Relaxed structures from a DFT study of an O vacancy near the interface of amorphous Al2O3 on β-Ga2O3(-201)

They can include metastable forms and reference structures, such as a clean host or a free molecule. Learned potentials proposed many of the starting structures, and made any amorphous part.

A reaction's end (Al48Ga60HO161, charge +1), relaxed in HSE06:
270
Lattice="10.5862 0 0 0.3246 10.5813 0 0 0 25.3893" pbc="T T T"
Al 0.468 9.934 0.032
Ga 5.968 8.689 0.115
Ga 3.675 6.659 0.22
Ga 7.839 0.15 0.431
Ga 9.877 2.256 0.36
Ga 1.69 4.237 0.438
O 3.377 4.855 0.81
O 5.446 6.947 0.768
O 7.609 9.078 1.019
O 0.992 2.669 1.071
O 6.209 4.014 1.148
O 0.405 5.517 1.068
O 4.763 9.956 1.1
O 9.596 0.471 1.177
O 3.887 1.911 1.232
O 8.394 6.136 1.168
O 6.649 1.436 1.252
O 2.611 7.693 1.288
O 10.489 8.495 1.317
O 1.848 10.427 1.319
O 8.822 3.388 1.421
Ga 6.453 5.892 2.009
Ga 4.339 3.764 2.079
Ga 2.075 1.603 2.231
Ga 1.04 7.191 2.249
Ga 8.689 8.03 2.185
Ga 3.216 9.278 2.161
Ga 5.067 0.796 2.411
Ga 7.269 2.904 2.472
Ga 9.377 4.95 2.483
Ga 10.844 10.111 2.631
O 4.935 5.317 3.108
O 7.114 7.369 3.14
O 2.76 3.217 3.15
O 3.316 0.39 3.296
O 5.506 2.527 3.33
O 9.894 6.717 3.263
O 7.663 4.639 3.359
O 2.075 6.032 3.431
O 4.287 8.189 3.418
O 1.484 8.834 3.412
O 9.251 9.457 3.446
O 0.62 1.083 3.48
O 6.453 10.26 3.507
O 8.32 1.77 3.601
O 10.522 3.932 3.574
Ga 3.785 6.498 3.953
Ga 5.986 8.54 4.009
Ga 10.004 2.268 4.147
Ga 1.659 4.359 4.066
Ga 7.79 0.108 4.155
Ga 9.763 6.876 5.135
Ga 3.202 0.515 5.153
Ga 5.386 2.643 5.189
Ga 7.565 4.762 5.207
Ga 1.389 8.948 5.251
O 4.9 0.957 5.717
O 9.268 5.204 5.73
O 0.855 7.276 5.745
O 7.077 3.079 5.755
O 3.073 9.43 5.752
O 1.504 4.481 5.935
O 3.676 6.599 5.864
O 5.871 8.703 5.897
O 7.693 0.253 5.999
O 2.074 1.704 5.977
O 9.877 2.384 5.999
O 4.237 3.831 5.953
O 6.42 5.951 5.961
O 8.621 8.045 5.962
O 10.805 10.156 5.998
Ga 4.857 5.378 6.941
Ga 4.105 8.348 6.938
Ga 0.51 1.131 6.983
Ga 8.11 2.024 7.015
Ga 2.687 3.248 6.97
Ga 10.294 4.139 6.984
Ga 1.906 6.228 6.955
Ga 7.058 7.485 6.955
Ga 9.238 9.585 6.984
Ga 6.26 10.481 6.971
O 9.318 0.776 8.01
O 6.548 1.443 8.008
O 0.922 2.899 7.994
O 8.733 3.571 8.014
O 3.109 5.024 7.99
O 0.35 5.658 8.001
O 5.279 7.125 7.978
O 2.529 7.781 7.953
O 7.461 9.228 7.993
O 4.72 9.892 7.977
O 1.543 0.067 8.232
O 3.724 2.194 8.222
O 5.891 4.322 8.226
O 8.082 6.426 8.23
O 10.269 8.526 8.235
Ga 3.245 0.505 8.755
Ga 5.407 2.645 8.787
Ga 7.578 4.759 8.798
Ga 9.781 6.846 8.783
Ga 1.385 8.96 8.766
Ga 0.801 3.035 9.844
Ga 5.176 7.245 9.839
Ga 7.355 9.353 9.847
Ga 9.205 0.899 9.861
Ga 2.988 5.147 9.854
O 0.309 1.357 10.42
O 2.493 3.47 10.415
O 4.674 5.585 10.444
O 6.86 7.683 10.434
O 9.035 9.806 10.434
O 3.14 0.632 10.625
O 10.231 4.219 10.644
O 4.015 8.428 10.63
O 1.258 9.089 10.634
O 6.207 10.552 10.643
O 8.053 2.09 10.661
O 5.307 2.762 10.661
O 7.477 4.876 10.677
O 1.838 6.333 10.673
O 9.671 6.978 10.657
Ga 1.355 0.272 11.619
Ga 8.677 3.643 11.649
Ga 4.642 9.975 11.617
Ga 6.49 1.517 11.652
Ga 3.548 2.405 11.652
Ga 5.703 4.52 11.709
Ga 0.265 5.761 11.666
Ga 7.894 6.617 11.694
Ga 2.458 7.872 11.657
Ga 10.089 8.733 11.66
O 2.003 1.798 12.632
O 10.698 10.291 12.643
O 4.748 1.176 12.731
O 4.128 3.957 12.667
O 6.327 6.059 12.709
O 8.532 8.155 12.669
O 2.867 9.613 12.662
O 6.936 3.281 12.757
O 9.119 5.403 12.764
O 0.671 7.549 12.787
O 7.513 0.453 12.892
O 9.717 2.586 12.858
O 1.294 4.695 12.863
O 5.669 8.912 12.853
O 3.453 6.855 12.963
Ga 0.843 3.001 13.341
Ga 9.22 0.909 13.372
Ga 2.968 5.154 13.448
Ga 7.364 9.336 13.373
Ga 5.157 7.261 13.451
Al 2.758 9.75 14.423
Al 4.662 1.202 14.523
Al 6.907 3.35 14.542
Al 9.156 5.477 14.565
Al 0.528 7.678 14.591
O 4.42 10.146 14.937
O 1.272 0.272 15.146
O 6.304 1.74 15.071
O 8.573 3.86 15.088
O 10.762 6.006 15.115
O 9.047 1.057 15.226
O 0.794 2.931 15.184
O 5.689 4.492 15.23
O 2.116 8.272 15.164
O 7.266 9.417 15.244
O 2.893 5.061 15.262
O 8.002 6.626 15.305
O 5.329 7.339 15.312
O 3.545 2.311 15.372
O 9.935 8.785 15.436
Al 6.414 6.032 15.913
Al 1.886 1.718 15.992
Al 7.178 0.484 16.061
Al 9.784 2.806 16.125
Al 4.056 3.907 16.111
Al 5.5 8.997 16.169
Al 10.451 10.413 16.204
Al 1.385 5.204 16.442
Al 8.433 8.138 16.351
O 5.586 0.074 17.017
H 7.954 2.605 17.036
Al 2.28 8.356 16.966
O 0.083 1.444 17.127
O 10.51 4.203 17.167
O 1.479 6.818 17.345
O 6.761 8.082 17.335
O 3.908 9.033 17.252
O 8.658 10.461 17.291
O 2.656 4.205 17.427
O 6.911 5.292 17.426
O 2.586 1.039 17.542
O 0.993 9.523 17.451
O 5.086 3.553 17.687
O 9.302 7.189 17.695
Al 4.056 0.116 17.905
Al 6.93 3.513 18.128
Al 1.047 0.483 18.297
Al 8.217 5.959 18.389
Al 3.791 4.139 18.74
Al 0.325 7.418 18.715
Al 7.773 0.505 18.911
Al 10.229 4.108 18.904
O 8.472 4.263 18.967
O 6.654 1.929 19.07
Al 6.624 8.26 19.119
O 4.385 0.447 19.636
O 10.688 5.748 19.557
O 2.089 7.916 19.613
O 4.156 5.582 19.663
O 7.486 6.809 19.739
O 4.915 8.352 19.694
O 7.535 9.611 19.742
O 0.464 2.872 19.843
O 9.132 0.686 19.939
O 10.292 8.587 19.927
O 1.154 0.184 19.956
O 3.474 2.936 19.988
Al 3.596 7.196 20.123
Al 5.218 2.075 20.238
Al 1.931 3.065 20.822
Al 1.229 9.111 20.849
Al 4.424 9.725 20.79
Al 10.527 1.27 20.936
O 5.815 3.725 20.909
Al 9.067 9.588 20.914
Al 5.025 5.304 21.328
Al 0.318 5.813 21.313
Al 7.986 6.493 21.42
O 1.66 4.655 21.662
O 9.235 5.229 21.837
O 4.094 6.868 21.795
O 2.922 9.428 21.751
O 5.434 1.474 21.926
O 8.655 8.023 21.943
O 10.609 10.227 21.933
O 1.56 1.824 21.956
O 0.906 7.314 21.998
O 6.401 6.234 22.077
O 5.55 9.321 22.071
O 9.497 2.203 22.25
O 8.151 10.537 22.337
Al 6.163 0.068 22.748
Al 5.611 3.124 22.738
O 4.283 4.385 22.723
Al 5.482 7.65 22.826
Al 8.889 3.727 22.91
Al 9.263 0.644 23.238
Al 2.651 4.755 23.162
O 7.185 3.685 23.471
Al 3.103 9.41 23.55
Al 1.73 1.721 23.684
Al 0.982 7.367 23.732
Al 8.628 8.291 23.693
O 6.916 7.967 23.984
O 3.05 0.532 24.091
O 2.056 3.41 24.143
O 2.206 6.132 24.201
O 9.87 7.038 24.244
O 4.268 8.164 24.176
O 1.529 8.949 24.257
O 0.236 1.025 24.363
O 5.267 2.404 24.38
O 9.739 4.151 24.414
O 9.42 9.725 24.412
O 6.183 10.495 24.492
O 8.261 1.67 24.682
Al 4.484 0.966 25.141
Al 6.807 2.867 25.137
Al 9.587 5.657 25.306

A reaction's end (Al48Ga60HO161, charge +1), relaxed in HSE06:
270
Lattice="10.5862 0 0 0.3246 10.5813 0 0 0 25.3893" pbc="T T T"
Al 0.459 9.932 0.035
Ga 5.957 8.691 0.125
Ga 3.662 6.661 0.217
Ga 7.83 0.149 0.44
Ga 9.868 2.253 0.365
Ga 1.674 4.234 0.447
O 3.363 4.856 0.808
O 5.434 6.948 0.77
O 7.6 9.077 1.023
O 0.978 2.668 1.083
O 0.389 5.515 1.076
O 4.751 9.954 1.107
O 9.588 0.47 1.181
O 3.873 1.909 1.24
O 6.196 4.017 1.161
O 8.383 6.137 1.169
O 6.645 1.438 1.262
O 2.602 7.692 1.29
O 10.482 8.493 1.317
O 1.84 10.426 1.32
O 8.807 3.388 1.417
Ga 6.443 5.893 2.009
Ga 4.33 3.767 2.079
Ga 2.069 1.602 2.235
Ga 1.032 7.189 2.249
Ga 8.683 8.027 2.187
Ga 3.207 9.276 2.164
Ga 5.059 0.797 2.416
Ga 7.262 2.906 2.483
Ga 9.372 4.949 2.481
Ga 10.839 10.109 2.632
O 4.927 5.318 3.11
O 7.107 7.368 3.14
O 2.754 3.219 3.151
O 3.311 0.389 3.299
O 5.499 2.526 3.334
O 9.89 6.717 3.264
O 7.662 4.639 3.362
O 2.068 6.033 3.433
O 4.282 8.19 3.42
O 1.481 8.833 3.412
O 9.247 9.455 3.446
O 0.617 1.081 3.482
O 6.45 10.259 3.507
O 8.318 1.77 3.601
O 10.516 3.931 3.573
Ga 3.78 6.499 3.952
Ga 5.981 8.54 4.008
Ga 10.002 2.267 4.146
Ga 1.653 4.36 4.066
Ga 7.787 0.106 4.153
Ga 9.768 6.874 5.134
Ga 3.206 0.514 5.155
Ga 5.389 2.642 5.191
Ga 7.571 4.762 5.209
Ga 1.393 8.948 5.25
O 4.904 0.956 5.717
O 9.273 5.204 5.731
O 0.86 7.275 5.746
O 7.082 3.079 5.753
O 3.076 9.428 5.753
O 4.241 3.833 5.949
O 1.506 4.482 5.934
O 3.679 6.6 5.864
O 5.876 8.703 5.895
O 7.697 0.252 5.995
O 2.079 1.705 5.973
O 9.881 2.384 5.997
O 6.426 5.954 5.955
O 8.627 8.046 5.958
O 10.809 10.157 5.991
Ga 4.864 5.379 6.934
Ga 4.112 8.347 6.937
Ga 0.515 1.131 6.976
Ga 8.117 2.024 7.01
Ga 2.692 3.248 6.964
Ga 10.3 4.14 6.984
Ga 1.912 6.229 6.955
Ga 7.066 7.486 6.95
Ga 9.245 9.585 6.978
Ga 6.267 10.479 6.97
O 9.327 0.775 8.004
O 6.556 1.444 8
O 0.929 2.898 7.99
O 8.741 3.571 8.01
O 3.119 5.024 7.985
O 0.359 5.659 8.002
O 5.291 7.124 7.973
O 2.537 7.78 7.955
O 7.473 9.227 7.989
O 4.726 9.891 7.972
O 1.548 0.067 8.224
O 3.731 2.194 8.213
O 5.901 4.324 8.216
O 8.092 6.427 8.225
O 10.278 8.528 8.23
Ga 3.25 0.506 8.745
Ga 5.416 2.646 8.774
Ga 7.587 4.76 8.793
Ga 9.789 6.85 8.78
Ga 1.393 8.962 8.763
Ga 0.814 3.029 9.84
Ga 3.013 5.141 9.846
Ga 5.205 7.239 9.832
Ga 7.382 9.353 9.845
Ga 9.224 0.897 9.852
O 0.325 1.352 10.418
O 2.507 3.467 10.404
O 4.696 5.583 10.44
O 6.886 7.684 10.431
O 9.062 9.805 10.432
O 3.144 0.626 10.612
O 8.072 2.093 10.641
O 5.323 2.764 10.645
O 10.247 4.215 10.637
O 4.049 8.42 10.628
O 1.281 9.083 10.634
O 6.222 10.558 10.606
O 7.495 4.882 10.668
O 1.864 6.322 10.673
O 9.694 6.986 10.657
Ga 1.378 0.27 11.618
Ga 6.506 1.518 11.621
Ga 3.556 2.405 11.633
Ga 8.688 3.642 11.64
Ga 2.488 7.864 11.641
Ga 4.678 9.975 11.595
Ga 5.729 4.519 11.704
Ga 0.287 5.75 11.655
Ga 7.918 6.63 11.696
Ga 10.111 8.73 11.666
O 2.015 1.802 12.632
O 4.147 3.952 12.649
O 2.91 9.6 12.649
O 4.748 1.163 12.68
O 6.959 3.289 12.738
O 9.149 5.412 12.742
O 6.353 6.065 12.703
O 8.555 8.168 12.684
O 10.732 10.282 12.655
O 7.526 0.445 12.846
O 9.728 2.574 12.849
O 0.71 7.533 12.78
O 1.309 4.68 12.869
O 5.716 8.928 12.855
O 3.483 6.856 12.964
Ga 9.216 0.9 13.345
Ga 0.844 2.991 13.363
Ga 2.992 5.148 13.433
Ga 5.191 7.277 13.437
Ga 7.401 9.354 13.434
Al 2.869 9.697 14.401
Al 4.689 1.201 14.46
Al 6.936 3.349 14.538
Al 9.189 5.469 14.536
Al 0.597 7.622 14.575
O 4.494 10.147 14.926
O 6.309 1.727 14.954
O 8.609 3.863 15.036
O 1.402 0.277 15.094
O 0.207 5.974 15.11
O 9.106 0.913 15.211
O 0.777 2.874 15.215
O 5.699 4.505 15.172
O 2.91 5.058 15.249
O 2.172 8.255 15.158
O 3.591 2.324 15.321
O 8.031 6.632 15.259
O 5.388 7.379 15.301
O 7.358 9.482 15.316
O 10.016 8.747 15.415
Al 1.985 1.756 15.948
Al 6.434 6.025 15.852
Al 10.761 10.353 15.939
Al 7.193 0.688 16.143
Al 4.091 3.92 16.084
Al 9.705 2.792 16.19
Al 5.585 9.042 16.185
Al 8.47 8.098 16.308
Al 1.395 5.17 16.444
O 5.598 0.135 17.037
Al 2.353 8.305 16.973
O 10.573 1.309 17.135
O 10.535 4.178 17.175
O 3.955 9.048 17.244
O 1.507 6.79 17.34
O 2.654 4.171 17.401
O 6.905 5.322 17.371
O 6.817 8.142 17.355
O 1.078 9.498 17.374
O 8.233 0.048 17.515
H 9.053 0.592 17.547
O 2.582 1.06 17.516
O 5.078 3.577 17.631
O 9.315 7.168 17.673
Al 4.065 0.142 17.91
Al 6.994 3.414 17.926
Al 1.062 0.442 18.264
Al 8.184 5.954 18.369
Al 3.8 4.148 18.71
Al 0.326 7.394 18.709
Al 10.204 4.11 18.901
O 8.457 4.271 18.934
Al 7.584 0.6 19.146
Al 6.611 8.261 19.133
O 6.543 2.005 19.154
O 10.692 5.743 19.56
O 2.079 7.92 19.595
O 4.341 0.458 19.651
O 4.136 5.58 19.668
O 7.486 6.817 19.733
O 4.899 8.351 19.698
O 7.459 9.618 19.832
O 1.101 0.18 19.93
O 0.43 2.872 19.851
O 10.274 8.591 19.901
O 9.058 0.702 20.003
O 3.446 2.96 19.977
Al 3.58 7.194 20.123
Al 5.139 2.132 20.3
Al 1.901 3.075 20.817
Al 1.207 9.109 20.843
Al 4.402 9.724 20.793
Al 10.5 1.276 20.937
Al 9.056 9.573 20.935
O 5.758 3.739 21.001
Al 0.297 5.81 21.317
Al 4.988 5.317 21.362
Al 7.966 6.49 21.416
O 1.637 4.654 21.674
O 2.892 9.432 21.742
O 9.214 5.226 21.838
O 4.066 6.883 21.798
O 1.548 1.82 21.945
O 8.647 8.016 21.947
O 10.593 10.22 21.933
O 5.391 1.482 21.964
O 0.886 7.319 21.988
O 6.379 6.255 22.074
O 5.511 9.332 22.091
O 9.483 2.205 22.266
O 8.127 10.53 22.362
Al 6.136 0.074 22.765
Al 5.582 3.148 22.783
O 4.26 4.427 22.791
Al 5.462 7.658 22.834
Al 8.871 3.729 22.923
Al 9.245 0.645 23.25
Al 2.614 4.755 23.183
O 7.173 3.693 23.503
Al 3.088 9.409 23.544
Al 1.714 1.716 23.677
Al 0.959 7.373 23.727
Al 8.609 8.296 23.698
O 6.897 7.975 23.987
O 3.035 0.53 24.089
O 2.028 3.401 24.15
O 2.166 6.134 24.211
O 9.851 7.041 24.243
O 4.243 8.158 24.181
O 1.514 8.95 24.254
O 0.224 1.021 24.365
O 5.254 2.409 24.41
O 9.734 4.155 24.417
O 9.41 9.723 24.418
O 6.165 10.496 24.508
O 8.251 1.666 24.689
Al 4.465 0.965 25.149
Al 6.802 2.865 25.159
Al 9.576 5.661 25.307
